Relaxed structures from a DFT study of vanadium on Mo's site beside a vacancy of Te in free-standing monolayer 2H-MoTe2

They can include metastable forms and reference structures, such as a clean host or a free molecule. Learned potentials proposed many of the starting structures, and made any amorphous part.

A slab (Mo35Te71V, charge +1, net moment 6 μB), relaxed in HSE06:
107
Lattice="21.0747 0 0 -10.5374 18.2512 0 0 0 20" pbc="T T F"
Te -1.776 5.157 8.121
Te 1.777 5.156 8.122
Te 3.58 2.002 8.172
Te 17.496 2.001 8.171
Te -6.983 14.158 8.227
Te 6.983 14.157 8.227
Te -8.682 17.18 8.191
Te -5.212 17.214 8.241
Te 5.212 17.213 8.241
Te 8.682 17.179 8.19
Te 7.051 2.028 8.263
Te 10.538 2.032 8.273
Te 14.024 2.028 8.263
Te 5.272 5.084 8.263
Te 8.786 5.075 8.279
Te 12.289 5.075 8.278
Te 15.803 5.084 8.262
Te -3.525 8.132 8.263
Te 0 8.128 8.278
Te 3.525 8.131 8.264
Te 7.031 8.115 8.271
Te 10.537 8.116 8.292
Te 14.044 8.115 8.271
Te -5.267 11.149 8.291
Te 5.266 11.148 8.291
Te 8.775 11.148 8.281
Te 12.299 11.149 8.281
Te -1.754 11.161 8.27
Te 1.754 11.161 8.27
Te -3.499 14.188 8.283
Te 0 14.191 8.283
Te 3.499 14.188 8.283
Te 10.537 14.189 8.281
Te -1.739 17.235 8.271
Te 1.738 17.235 8.271
Te 0 2.042 8.354
Mo 1.884 3.191 9.892
Mo 19.191 3.192 9.892
V 10.537 18.075 9.877
Mo 3.585 -0.002 10.014
Mo 5.264 3.036 10.026
Mo 15.811 3.036 10.025
Mo 0 6.029 10.005
Mo -3.473 6.081 10.028
Mo 3.473 6.08 10.029
Mo -8.697 15.164 10.03
Mo 8.697 15.163 10.03
Mo 6.952 18.249 10.014
Mo 10.537 0.009 10.068
Mo 8.787 3.043 10.064
Mo 12.289 3.042 10.064
Mo 7.023 6.093 10.06
Mo 10.538 6.084 10.072
Mo 14.052 6.093 10.06
Mo -1.772 9.136 10.055
Mo 1.773 9.136 10.055
Mo 5.28 9.112 10.069
Mo 8.77 9.129 10.074
Mo 12.305 9.129 10.074
Mo 15.795 9.113 10.069
Mo -7.027 12.187 10.069
Mo -3.501 12.163 10.071
Mo 0 12.159 10.07
Mo 3.502 12.163 10.071
Mo 7.027 12.186 10.069
Mo 10.537 12.155 10.063
Mo -5.28 15.206 10.055
Mo -1.751 15.216 10.069
Mo 1.75 15.216 10.069
Mo 5.279 15.206 10.055
Mo -3.501 18.244 10.053
Mo 3.5 18.244 10.053
Te 3.461 2.035 11.787
Te 7.011 2.034 11.835
Te 14.065 2.034 11.834
Te 17.615 2.035 11.786
Te -1.724 5.024 11.834
Te 1.724 5.024 11.834
Te 5.241 5.064 11.815
Te 15.835 5.064 11.814
Te -3.506 8.092 11.841
Te 0 8.076 11.801
Te 3.506 8.091 11.842
Te -3.512 14.198 11.849
Te 3.512 14.197 11.849
Te 10.537 14.226 11.801
Te -5.249 17.237 11.842
Te 5.249 17.237 11.842
Te -8.783 17.284 11.761
Te 8.782 17.283 11.761
Te 10.538 2.034 11.86
Te 8.775 5.071 11.855
Te 12.301 5.071 11.855
Te 7.024 8.104 11.868
Te 10.538 8.114 11.857
Te 14.051 8.104 11.867
Te -5.268 11.148 11.851
Te -1.753 11.144 11.863
Te 1.753 11.144 11.863
Te 5.267 11.148 11.851
Te 8.779 11.158 11.861
Te 12.295 11.159 11.861
Te -7.008 14.195 11.879
Te 0 14.192 11.858
Te 7.008 14.195 11.879
Te -1.752 17.244 11.857
Te 1.752 17.244 11.857

A slab (Mo35Te71V, charge +1, net moment 2 μB), relaxed in HSE06:
107
Lattice="21.0747 0 0 -10.5374 18.2512 0 0 0 20" pbc="T T F"
Te -8.681 17.169 8.105
Te 8.684 17.176 8.138
Te 3.542 2.032 8.238
Te 17.53 2.018 8.24
Te -1.773 5.138 8.169
Te 1.783 5.122 8.195
Te 10.54 14.172 8.231
Te 5.214 17.219 8.247
Te 7.045 2.037 8.27
Te 10.536 2.034 8.291
Te 14.028 2.033 8.27
Te 5.269 5.085 8.298
Te 8.782 5.08 8.303
Te 12.295 5.079 8.304
Te 15.81 5.083 8.294
Te -3.521 8.123 8.298
Te 0.003 8.113 8.316
Te 3.523 8.122 8.298
Te 7.03 8.12 8.303
Te 10.538 8.11 8.301
Te 14.046 8.119 8.3
Te -5.263 11.146 8.299
Te 5.262 11.145 8.299
Te 8.779 11.143 8.3
Te 12.295 11.142 8.301
Te -1.756 11.156 8.299
Te 1.756 11.155 8.302
Te -7.018 14.172 8.291
Te -3.506 14.187 8.293
Te -0.002 14.189 8.299
Te 3.503 14.184 8.294
Te 7.016 14.171 8.296
Te -5.223 17.229 8.254
Te -1.747 17.235 8.291
Te 1.743 17.233 8.294
Te 0 1.977 8.425
V 10.569 17.856 9.845
Mo -1.8 3.205 9.956
Mo 1.791 3.173 9.97
Mo 8.838 15.211 10.03
Mo 12.24 15.22 10.027
Mo -7.012 18.232 10.008
Mo 6.984 18.211 10.018
Mo 7.026 0.013 10.066
Mo 10.534 0.009 10.082
Mo 14.051 0.009 10.067
Mo 5.285 3.037 10.057
Mo 8.78 3.043 10.081
Mo 12.295 3.039 10.081
Mo 15.788 3.037 10.053
Mo 0 6.007 10.05
Mo -3.464 6.073 10.073
Mo 3.474 6.081 10.079
Mo 7.022 6.097 10.089
Mo 10.538 6.089 10.093
Mo 14.06 6.097 10.086
Mo -1.771 9.129 10.086
Mo 1.775 9.128 10.088
Mo 5.273 9.123 10.096
Mo 8.79 9.124 10.095
Mo 12.288 9.121 10.094
Mo 15.8 9.123 10.094
Mo 7.019 12.149 10.086
Mo -3.514 12.166 10.091
Mo -0.002 12.164 10.092
Mo 3.515 12.165 10.092
Mo 10.537 12.192 10.075
Mo 14.055 12.153 10.085
Mo -5.264 15.227 10.065
Mo -1.758 15.208 10.084
Mo 1.754 15.205 10.085
Mo 5.256 15.229 10.068
Te 3.462 2.038 11.788
Te 17.616 2.033 11.782
Te 15.829 5.061 11.847
Te 0.002 8.073 11.836
Te -7.053 14.223 11.832
Te 7.051 14.218 11.832
Te -8.815 17.31 11.801
Te -5.276 17.259 11.842
Te 8.815 17.305 11.779
Te 7.019 2.031 11.866
Te 10.537 2.033 11.873
Te 14.057 2.03 11.865
Te -1.718 5.039 11.895
Te 1.725 5.042 11.884
Te 5.254 5.062 11.851
Te 8.778 5.07 11.874
Te 12.302 5.069 11.872
Te -3.51 8.097 11.872
Te 3.513 8.102 11.879
Te 7.029 8.114 11.886
Te 10.539 8.109 11.889
Te 14.048 8.112 11.887
Te -5.269 11.155 11.883
Te -1.758 11.15 11.882
Te 1.756 11.151 11.882
Te 5.269 11.154 11.886
Te 8.788 11.161 11.874
Te 12.288 11.16 11.872
Te -3.524 14.204 11.869
Te -0.003 14.197 11.876
Te 3.519 14.201 11.872
Te 10.543 14.223 11.862
Te -1.763 17.244 11.865
Te 1.758 17.244 11.863
Te 5.259 17.246 11.858

A slab (Mo35Te71V, net moment 3 μB), relaxed in HSE06:
107
Lattice="21.0747 0 0 -10.5374 18.2512 0 0 0 20" pbc="T T F"
Te -8.694 17.207 8.137
Te 5.192 17.211 8.126
Te 0.003 2.116 8.175
Te 17.557 2.065 8.208
Te -1.762 5.124 8.245
Te 7.009 14.153 8.189
Te 10.543 14.169 8.218
Te 3.529 2.029 8.258
Te 7.035 2.026 8.29
Te 10.532 2.027 8.288
Te 14.044 2.019 8.281
Te 1.77 5.103 8.261
Te 5.273 5.073 8.29
Te 8.782 5.068 8.3
Te 12.291 5.066 8.296
Te 15.797 5.082 8.272
Te -3.517 8.126 8.284
Te 0.003 8.13 8.282
Te 3.518 8.123 8.291
Te 7.024 8.105 8.29
Te 10.533 8.105 8.295
Te 14.046 8.111 8.294
Te -5.264 11.149 8.283
Te 5.266 11.141 8.276
Te 8.774 11.146 8.29
Te 12.297 11.138 8.27
Te -1.755 11.159 8.292
Te 1.753 11.155 8.283
Te -7.006 14.175 8.266
Te -3.506 14.193 8.285
Te -0.006 14.193 8.281
Te 3.508 14.188 8.291
Te -5.24 17.235 8.27
Te -1.752 17.235 8.295
Te 1.735 17.236 8.276
Te 8.8 17.25 8.332
V 0.212 0.054 9.866
Mo 8.715 15.148 9.948
Mo 6.86 18.207 9.912
Mo 15.816 3.039 10.04
Mo -1.758 3.093 10.009
Mo 1.771 3.06 10.022
Mo 10.547 12.171 10.049
Mo 5.326 15.248 10.016
Mo 12.279 15.207 10.004
Mo -7.026 18.239 10.028
Mo 3.539 18.209 10.042
Mo 7.03 -0.001 10.077
Mo 10.541 0.006 10.079
Mo 5.27 3.035 10.066
Mo 8.785 3.038 10.084
Mo 12.291 3.029 10.074
Mo -3.514 6.089 10.06
Mo -0.004 6.091 10.055
Mo 3.513 6.094 10.072
Mo 7.024 6.084 10.084
Mo 10.54 6.081 10.085
Mo 14.054 6.08 10.077
Mo -5.27 9.129 10.077
Mo -1.756 9.129 10.074
Mo 1.757 9.135 10.076
Mo 5.279 9.131 10.08
Mo 8.773 9.119 10.079
Mo 12.288 9.129 10.077
Mo 3.519 12.15 10.067
Mo -3.517 12.17 10.076
Mo 0.006 12.174 10.076
Mo 7.004 12.197 10.06
Mo 14.046 12.155 10.062
Mo -5.268 15.212 10.061
Mo -1.753 15.203 10.079
Mo 1.743 15.217 10.064
Te -0.026 1.971 11.749
Te 3.488 2.009 11.823
Te 14.076 2 11.828
Te 17.608 1.952 11.769
Te 15.818 5.048 11.849
Te -1.757 5.072 11.839
Te 1.75 5.056 11.84
Te 8.778 11.174 11.836
Te -7.057 14.204 11.823
Te 3.55 14.216 11.809
Te 10.491 14.246 11.79
Te 7.04 14.251 11.838
Te -8.863 17.235 11.796
Te -5.293 17.241 11.846
Te 7.018 2.025 11.866
Te 10.542 2.025 11.874
Te 5.26 5.061 11.86
Te 8.781 5.067 11.871
Te 12.301 5.058 11.865
Te -3.514 8.109 11.859
Te 0.001 8.108 11.856
Te 3.513 8.116 11.863
Te 7.024 8.111 11.874
Te 10.535 8.114 11.868
Te 14.048 8.11 11.862
Te -5.276 11.158 11.862
Te -1.756 11.157 11.86
Te 1.762 11.16 11.865
Te 5.276 11.165 11.862
Te 12.285 11.165 11.857
Te -3.523 14.2 11.861
Te 0.007 14.198 11.866
Te -1.754 17.235 11.865
Te 1.776 17.237 11.851
Te 5.322 17.22 11.857

A slab (Mo35Te71V, net moment 3 μB), relaxed in HSE06:
107
Lattice="21.0747 0 0 -10.5374 18.2512 0 0 0 20" pbc="T T F"
Te 3.56 1.996 8.103
Te 17.511 2 8.128
Te -1.758 5.109 8.092
Te 1.753 5.103 8.099
Te -8.742 17.236 8.115
Te 7.068 2.013 8.167
Te 10.535 2.025 8.247
Te 14.017 2.02 8.181
Te 8.778 5.072 8.191
Te 12.293 5.073 8.195
Te -3.518 8.142 8.177
Te 3.515 8.146 8.165
Te 7.023 8.108 8.191
Te 10.532 8.111 8.243
Te 14.046 8.114 8.194
Te 5.261 11.146 8.245
Te -5.262 11.155 8.246
Te -1.751 11.159 8.188
Te 1.753 11.163 8.187
Te 8.778 11.153 8.201
Te 12.293 11.154 8.202
Te -7.008 14.184 8.189
Te -3.505 14.194 8.195
Te 0.001 14.19 8.243
Te 3.509 14.193 8.198
Te 7.007 14.174 8.188
Te -1.738 17.224 8.187
Te 1.752 17.228 8.193
Te 8.746 17.224 8.16
Te 5.225 5.046 8.327
Te 15.834 5.066 8.298
Te 0.005 8.078 8.311
Te 10.546 14.209 8.265
Te -5.255 17.249 8.283
Te 5.252 17.235 8.255
Mo 7.116 0.036 10
Mo 13.997 0.022 10.001
Mo 17.572 0.044 10.001
Mo 3.455 0.071 10
Te 0.024 1.973 9.996
Mo 5.3 2.869 9.999
Mo 15.777 2.932 10
Mo 8.746 3.063 9.999
Mo 12.32 3.059 9.999
Mo 2.219 3.3 9.999
Mo 18.907 3.314 10.001
Mo -0.004 5.906 9.999
Mo 10.534 6.045 9.999
Mo 7.073 6.113 9.998
Mo 14.009 6.114 9.999
Mo -3.398 6.165 10
Mo 3.365 6.189 9.999
Mo 5.262 9.078 10
Mo 8.744 9.142 10
Mo 12.32 9.14 10
Mo 15.806 9.089 10
Mo -1.824 9.165 10
Mo 1.835 9.173 9.999
Mo 0.001 12.127 10
Mo 10.537 12.136 10.002
Mo -3.468 12.187 10.001
Mo 3.472 12.185 10.001
Mo 7.04 12.173 10.002
Mo 14.028 12.18 10.002
Mo -8.702 15.232 10.003
Mo -5.261 15.152 10.001
Mo -1.782 15.225 10
Mo 1.785 15.222 10.001
Mo 5.265 15.167 10.002
Mo 8.707 15.198 10.003
V 10.578 17.66 10.002
Mo 0.004 18.203 10
Te 5.225 5.047 11.67
Te 15.833 5.067 11.701
Te 0.005 8.078 11.687
Te 10.546 14.209 11.741
Te 5.251 17.236 11.749
Te -5.255 17.25 11.718
Te 7.067 2.013 11.831
Te 10.535 2.025 11.751
Te 14.016 2.02 11.819
Te 8.778 5.072 11.806
Te 12.292 5.073 11.803
Te -3.517 8.142 11.823
Te 3.514 8.146 11.833
Te 7.022 8.107 11.807
Te 10.532 8.11 11.756
Te 14.046 8.114 11.806
Te 5.26 11.145 11.756
Te -5.262 11.154 11.756
Te -1.751 11.158 11.812
Te 1.753 11.162 11.813
Te 8.778 11.152 11.802
Te 12.293 11.153 11.801
Te -7.007 14.183 11.815
Te -3.504 14.193 11.807
Te 0.001 14.19 11.758
Te 3.508 14.192 11.805
Te 7.006 14.173 11.817
Te -1.738 17.225 11.813
Te 1.752 17.228 11.808
Te 8.746 17.226 11.845
Te 3.559 1.997 11.896
Te 17.511 2 11.874
Te -1.757 5.109 11.908
Te 1.753 5.103 11.899
Te -8.741 17.239 11.889

A slab (Mo35Te71V, net moment 1 μB), relaxed in HSE06:
107
Lattice="21.0747 0 0 -10.5374 18.2512 0 0 0 20" pbc="T T F"
Te 3.565 2 8.107
Te 17.51 1.999 8.107
Te -1.762 5.098 8.1
Te 1.763 5.099 8.099
Te -8.727 17.244 8.124
Te 8.725 17.242 8.122
Te 7.064 2.018 8.17
Te 14.011 2.018 8.17
Te 8.782 5.075 8.189
Te 12.294 5.074 8.189
Te -3.517 8.141 8.166
Te 3.518 8.141 8.166
Te 7.027 8.113 8.188
Te 14.048 8.112 8.188
Te -1.75 11.154 8.182
Te 1.75 11.153 8.182
Te 8.782 11.159 8.19
Te 12.293 11.159 8.19
Te -6.995 14.175 8.17
Te -3.498 14.187 8.185
Te 3.498 14.186 8.185
Te 6.994 14.174 8.169
Te -1.743 17.225 8.183
Te 1.743 17.224 8.182
Te 10.538 2.025 8.26
Te 5.239 5.057 8.324
Te 15.837 5.056 8.324
Te 0 8.069 8.322
Te 10.538 8.116 8.258
Te -5.263 11.15 8.261
Te 5.262 11.15 8.261
Te 0 14.186 8.254
Te 10.537 14.239 8.314
Te -5.25 17.236 8.288
Te 5.25 17.235 8.29
Mo 7.115 0.037 9.999
Mo 13.958 0.037 9.999
Mo 3.464 0.071 9.999
Mo 17.614 0.071 9.999
Te 0.001 1.963 9.989
Mo 5.298 2.889 10
Mo 15.778 2.887 10
Mo 8.74 3.07 10
Mo 12.336 3.07 10
Mo 2.197 3.289 9.999
Mo 18.88 3.287 9.999
Mo 0.001 5.886 10.001
Mo 10.538 6.035 10
Mo 7.084 6.121 10
Mo 13.992 6.121 10
Mo -3.378 6.182 10
Mo 3.379 6.182 10
Mo 5.266 9.067 10
Mo 15.809 9.066 10
Mo -1.84 9.168 10
Mo 1.84 9.168 10
Mo 8.735 9.156 10
Mo 12.34 9.156 10
Mo 0 12.11 10
Mo 10.537 12.115 10
Mo -3.453 12.191 10
Mo 3.452 12.191 10
Mo 7.062 12.192 10
Mo 14.013 12.192 10
Mo -5.256 15.125 9.999
Mo 5.255 15.123 9.999
Mo -1.794 15.228 9.999
Mo 1.793 15.228 9.999
Mo -8.639 15.257 9.999
Mo 8.636 15.256 9.999
V 10.533 17.596 10.003
Mo 0 18.187 9.999
Te 10.538 2.025 11.739
Te 5.238 5.057 11.677
Te 15.837 5.056 11.676
Te 0 8.069 11.679
Te 10.538 8.116 11.742
Te -5.263 11.15 11.739
Te 5.262 11.15 11.739
Te 0 14.187 11.745
Te 10.537 14.24 11.685
Te -5.25 17.236 11.71
Te 5.25 17.236 11.708
Te 7.064 2.017 11.829
Te 14.011 2.017 11.83
Te 8.782 5.074 11.812
Te 12.294 5.074 11.812
Te -3.517 8.141 11.835
Te 3.518 8.141 11.835
Te 7.027 8.113 11.813
Te 14.048 8.112 11.813
Te -1.75 11.154 11.818
Te 1.75 11.154 11.818
Te 8.782 11.16 11.809
Te 12.293 11.16 11.809
Te -6.996 14.176 11.828
Te -3.499 14.187 11.814
Te 3.498 14.187 11.814
Te 6.994 14.175 11.829
Te -1.744 17.225 11.816
Te 1.743 17.224 11.816
Te 3.564 1.998 11.892
Te 17.512 1.997 11.892
Te -1.762 5.097 11.9
Te 1.763 5.098 11.901
Te -8.724 17.243 11.876
Te 8.723 17.241 11.878

A slab (Mo35Te71V, net moment 5 μB), relaxed in HSE06:
107
Lattice="21.0747 0 0 -10.5374 18.2512 0 0 0 20" pbc="T T F"
Te -1.775 5.159 8.134
Te 1.775 5.158 8.134
Te 3.577 1.999 8.178
Te 17.497 1.999 8.177
Te -8.701 17.187 8.173
Te 8.701 17.187 8.171
Te 7.051 2.025 8.267
Te 10.537 2.028 8.285
Te 14.024 2.025 8.266
Te 5.268 5.079 8.276
Te 8.784 5.073 8.286
Te 12.29 5.073 8.286
Te 15.806 5.08 8.276
Te -3.523 8.136 8.269
Te 0 8.13 8.286
Te 3.523 8.136 8.268
Te 7.029 8.117 8.283
Te 10.537 8.112 8.293
Te 14.045 8.117 8.283
Te 8.778 11.148 8.288
Te 12.297 11.148 8.289
Te -5.263 11.151 8.29
Te -1.755 11.163 8.28
Te 1.755 11.163 8.28
Te 5.263 11.15 8.289
Te -7.006 14.17 8.268
Te -3.501 14.186 8.285
Te 0 14.192 8.291
Te 3.501 14.186 8.285
Te 7.007 14.17 8.268
Te 10.537 14.183 8.255
Te -5.22 17.215 8.252
Te -1.743 17.231 8.283
Te 1.742 17.231 8.282
Te 5.22 17.215 8.252
Te -0.001 2.033 8.373
Mo 1.89 3.186 9.902
Mo 19.184 3.187 9.903
V 10.536 18.048 9.866
Mo 5.267 3.023 10.033
Mo 15.808 3.023 10.033
Mo 0 6.037 10.013
Mo -3.473 6.092 10.035
Mo 3.473 6.092 10.035
Mo -8.775 15.198 10.028
Mo 8.775 15.199 10.028
Mo -6.976 18.242 10.016
Mo 6.978 18.242 10.015
Mo 7.035 -0.001 10.06
Mo 10.537 0.002 10.075
Mo 14.039 -0.001 10.06
Mo 8.783 3.041 10.071
Mo 12.292 3.042 10.071
Mo 7.023 6.09 10.066
Mo 10.537 6.084 10.077
Mo 14.051 6.09 10.066
Mo -1.773 9.137 10.062
Mo 1.773 9.137 10.062
Mo 5.272 9.121 10.074
Mo 8.78 9.124 10.078
Mo 12.295 9.124 10.079
Mo 15.802 9.121 10.075
Mo -7.017 12.162 10.074
Mo -3.506 12.165 10.078
Mo 0 12.163 10.077
Mo 3.507 12.165 10.077
Mo 7.017 12.161 10.074
Mo 10.537 12.173 10.065
Mo -5.262 15.209 10.06
Mo -1.754 15.208 10.077
Mo 1.754 15.209 10.077
Mo 5.262 15.209 10.06
Te 3.46 2.026 11.793
Te 7.01 2.031 11.845
Te 14.065 2.031 11.845
Te 17.614 2.026 11.793
Te -1.726 5.029 11.837
Te 1.726 5.029 11.837
Te 5.238 5.06 11.815
Te 15.837 5.06 11.815
Te -3.506 8.097 11.849
Te 0 8.079 11.808
Te 3.506 8.097 11.85
Te -7.036 14.208 11.844
Te 7.036 14.208 11.843
Te 10.537 14.223 11.829
Te -5.263 17.238 11.841
Te 5.263 17.239 11.84
Te -8.811 17.297 11.769
Te 8.811 17.297 11.77
Te 10.538 2.031 11.862
Te 8.773 5.07 11.86
Te 12.301 5.07 11.859
Te 7.023 8.107 11.865
Te 10.537 8.111 11.866
Te 14.052 8.107 11.866
Te -5.266 11.15 11.864
Te -1.754 11.147 11.866
Te 1.755 11.147 11.866
Te 5.266 11.15 11.864
Te 8.783 11.16 11.86
Te 12.291 11.16 11.86
Te -3.516 14.196 11.86
Te 0 14.193 11.864
Te 3.517 14.196 11.86
Te -1.757 17.24 11.861
Te 1.757 17.24 11.861

A slab (Mo35Te71V, net moment 5 μB), relaxed in HSE06:
107
Lattice="21.0747 0 0 -10.5374 18.2512 0 0 0 20" pbc="T T F"
Te 3.554 1.985 8.143
Te -1.764 5.137 8.082
Te 1.743 5.1 8.102
Te -8.681 17.174 8.125
Te 7.049 2.02 8.193
Te 10.53 2.027 8.215
Te 14.013 2.021 8.197
Te 17.492 1.988 8.157
Te 8.776 5.072 8.206
Te 12.291 5.073 8.207
Te 3.517 8.134 8.189
Te 7.026 8.113 8.2
Te 10.535 8.112 8.22
Te 14.045 8.118 8.2
Te -3.52 8.154 8.181
Te -5.252 11.146 8.217
Te 5.264 11.149 8.218
Te -1.746 11.162 8.196
Te 1.756 11.159 8.195
Te 8.78 11.155 8.212
Te 12.298 11.15 8.212
Te -6.985 14.151 8.189
Te -3.498 14.187 8.206
Te 0.003 14.189 8.218
Te 3.511 14.189 8.213
Te 7.021 14.184 8.204
Te 10.552 14.201 8.232
Te -5.233 17.222 8.231
Te -1.746 17.228 8.201
Te 1.739 17.23 8.205
Te 5.208 17.214 8.194
Te 8.713 17.251 8.205
Te 5.237 5.066 8.269
Te 15.83 5.085 8.269
Te 0 8.088 8.285
Mo 3.551 0.013 10.001
Mo 7.063 0.005 9.999
Mo 17.432 0.001 10.001
Te -0.057 1.941 10.006
Mo 5.287 2.967 9.999
Mo 8.773 3.043 9.998
Mo 12.285 3.043 9.998
Mo 15.761 2.992 10
Mo 2.128 3.296 10.001
Mo 18.889 3.378 10.001
Mo -0.007 5.95 10
Mo 3.416 6.137 9.999
Mo 7.035 6.102 9.998
Mo 10.532 6.073 9.998
Mo 14.03 6.11 9.998
Mo -3.424 6.175 9.999
Mo 5.27 9.11 9.999
Mo 8.769 9.128 9.999
Mo 12.302 9.127 9.999
Mo 15.805 9.115 9.999
Mo -1.807 9.159 9.999
Mo 1.806 9.155 9.999
Mo -7.005 12.15 10
Mo -3.486 12.168 9.999
Mo 0.005 12.152 9.999
Mo 3.497 12.164 9.999
Mo 7.016 12.163 10
Mo 10.541 12.16 10
Mo -8.695 15.15 10.002
Mo -5.257 15.177 10.001
Mo -1.755 15.21 9.999
Mo 1.756 15.209 9.999
Mo 5.266 15.207 10
Mo 8.757 15.181 10.002
V 10.649 17.618 10.003
Mo -0.007 18.241 9.999
Mo 3.48 18.245 9.999
Te 5.238 5.067 11.728
Te 15.829 5.086 11.729
Te 0 8.088 11.713
Te 7.05 2.021 11.805
Te 10.53 2.027 11.781
Te 14.012 2.022 11.801
Te 17.491 1.989 11.845
Te 8.776 5.072 11.79
Te 12.29 5.073 11.789
Te 3.517 8.134 11.809
Te 7.026 8.113 11.797
Te 10.535 8.111 11.777
Te 14.045 8.117 11.797
Te -3.52 8.155 11.817
Te -5.251 11.145 11.782
Te 5.263 11.148 11.781
Te 12.298 11.149 11.788
Te -1.746 11.161 11.802
Te 1.756 11.158 11.803
Te 8.779 11.153 11.787
Te -6.984 14.149 11.812
Te -3.496 14.186 11.793
Te 0.003 14.188 11.781
Te 3.51 14.188 11.786
Te 7.019 14.183 11.798
Te 10.552 14.2 11.771
Te -5.232 17.222 11.77
Te -1.745 17.228 11.797
Te 1.738 17.23 11.793
Te 5.207 17.214 11.807
Te 8.712 17.251 11.799
Te 3.556 1.986 11.858
Te -1.764 5.139 11.918
Te 1.744 5.102 11.898
Te -8.68 17.174 11.88

A slab (Mo35Te71V, net moment 1 μB), relaxed in HSE06:
107
Lattice="21.0747 0 0 -10.5374 18.2512 0 0 0 20" pbc="T T F"
Te 17.537 2.027 8.175
Te 0.027 2.055 8.159
Te -1.759 5.076 8.24
Te 1.77 5.088 8.234
Te 15.796 5.072 8.24
Te -3.515 8.115 8.245
Te 0.003 8.115 8.249
Te -5.267 11.15 8.245
Te 5.268 11.143 8.243
Te 12.29 11.144 8.24
Te 1.757 11.153 8.247
Te -7.022 14.19 8.24
Te -3.508 14.196 8.248
Te 0 14.196 8.247
Te 7.023 14.165 8.153
Te 10.524 14.174 8.174
Te -8.744 17.247 8.157
Te -5.246 17.24 8.234
Te 1.748 17.242 8.243
Te 5.241 17.251 8.153
Te 3.524 2.035 8.253
Te 7.032 2.031 8.263
Te 10.534 2.03 8.262
Te 14.043 2.026 8.261
Te 5.274 5.074 8.263
Te 8.781 5.07 8.278
Te 12.288 5.068 8.265
Te 3.517 8.116 8.268
Te 7.025 8.107 8.262
Te 10.533 8.108 8.264
Te 14.045 8.109 8.269
Te 8.776 11.149 8.262
Te -1.755 11.155 8.26
Te 3.518 14.199 8.256
Te -1.75 17.24 8.268
Te 8.805 17.251 8.254
V 0.081 0.044 9.9
Mo 8.735 15.176 9.911
Mo 6.972 18.225 9.911
Mo 7.022 0.001 10.047
Mo 10.552 0.006 10.05
Mo 5.276 3.046 10.047
Mo 15.827 3.035 10.02
Mo 19.301 2.995 9.97
Mo 1.749 3.06 10.013
Mo 0.012 6.08 10.027
Mo 3.512 6.081 10.047
Mo 14.052 6.07 10.047
Mo 17.549 6.084 10.027
Mo -5.262 9.13 10.041
Mo -1.757 9.116 10.038
Mo 1.751 9.134 10.043
Mo 5.281 9.135 10.05
Mo 8.775 9.121 10.05
Mo 12.282 9.134 10.047
Mo -3.522 12.171 10.038
Mo 0.011 12.174 10.039
Mo 3.523 12.156 10.031
Mo 7.007 12.203 10.023
Mo 10.542 12.191 10.019
Mo 14.043 12.156 10.026
Mo -5.266 15.222 10.027
Mo -1.752 15.201 10.043
Mo 1.751 15.224 10.031
Mo 12.242 15.218 9.97
Mo 5.342 15.252 9.98
Mo -7.013 18.236 10.013
Mo 3.534 18.219 10.024
Mo 8.784 3.035 10.059
Mo 12.287 3.039 10.05
Mo 7.02 6.089 10.059
Mo 10.542 6.087 10.059
Te 17.598 1.94 11.769
Te -0.038 1.958 11.758
Te 3.49 2.015 11.801
Te 7.019 2.024 11.842
Te 10.543 2.024 11.847
Te 14.072 2.011 11.805
Te -1.761 5.022 11.777
Te 15.819 5.049 11.824
Te 1.747 5.057 11.827
Te 5.262 5.067 11.842
Te 8.781 5.07 11.842
Te 12.3 5.064 11.842
Te -3.511 8.102 11.826
Te -0.003 8.101 11.825
Te 3.511 8.117 11.828
Te 7.024 8.119 11.846
Te 10.536 8.12 11.843
Te 14.051 8.113 11.824
Te -5.277 11.16 11.826
Te -1.756 11.154 11.817
Te 1.764 11.162 11.829
Te 5.279 11.174 11.828
Te 8.777 11.182 11.804
Te 12.282 11.175 11.823
Te -7.069 14.216 11.776
Te -3.524 14.199 11.824
Te 0.011 14.198 11.829
Te 3.561 14.224 11.774
Te 7.059 14.265 11.797
Te 10.479 14.271 11.77
Te -8.86 17.239 11.76
Te -5.284 17.235 11.827
Te -1.753 17.234 11.827
Te 1.779 17.236 11.828
Te 5.345 17.232 11.798
